Relaxed surfaces of CdSc2Se4 (Fd-3m)

Miller indices refer to the conventional cell with roughly a = 11.2 Å. A slab's termination, or an adsorbate's site, needn't be the most stable one. Unless it was free, the lattice is the bulk crystal's, which may come from another functional.

A (111) slab with CO added as an adsorbate (CCd8OSc16Se32), relaxed in r2SCAN with the first 29 atoms held:
58
Lattice="7.9739 0 0 0 13.8112 0 0 0 27.9213" pbc="T T F"
Sc 5.98 3.403 6.805
Se 1.993 8.301 7.68
Se 0.292 11.434 7.71
Se 3.695 11.434 7.71
Se 5.98 1.214 7.923
Se 4.05 4.503 7.851
Se 7.91 4.503 7.851
Se 5.98 8.039 7.937
Se 1.993 1.19 8.024
Cd 5.98 12.275 8.189
Cd 1.993 6.038 8.756
Sc 0.027 9.26 9.222
Sc 3.96 9.26 9.222
Sc 1.993 12.648 9.349
Sc 5.98 5.905 9.429
Sc 0.098 2.2 9.528
Sc 3.889 2.2 9.528
Se 5.98 3.48 10.782
Se 1.993 10.342 10.791
Se 5.98 10.199 10.936
Se 4.08 6.995 10.957
Se 7.88 6.995 10.957
Se 0.147 0.052 11.083
Se 3.84 0.052 11.083
Se 1.993 3.306 11.079
Cd 1.993 5.782 12.095
Cd 5.98 12.592 12.054
Sc 5.98 8.139 12.639
Sc 1.993 1.068 12.782
Cd 5.981 3.401 13.333
Cd 1.994 10.416 13.363
Se 5.979 5.896 14.321
Se 4.133 9.148 14.34
Se 7.826 9.15 14.339
Se 0.098 2.202 14.466
Se 3.889 2.202 14.466
Se 1.993 12.808 14.485
Se 1.991 5.724 14.639
Se 5.98 12.672 14.63
Sc 4.096 6.988 15.883
Sc 7.862 6.99 15.882
Sc 1.994 3.298 15.997
Sc 5.979 10.367 16.07
Sc 4.013 13.754 16.197
Sc 7.947 13.755 16.197
Cd 5.978 3.173 16.768
Cd 1.992 10.766 17.164
Se 5.979 8.01 17.395
Se 1.993 1.16 17.486
Se 1.991 8.009 17.462
Se 0.062 4.708 17.565
Se 3.921 4.708 17.567
Se 4.275 11.576 17.709
Se 7.683 11.576 17.71
Se 5.98 0.877 17.751
Sc 1.989 5.831 18.626
C 1.905 7.297 20.549
O 1.857 8.119 21.314
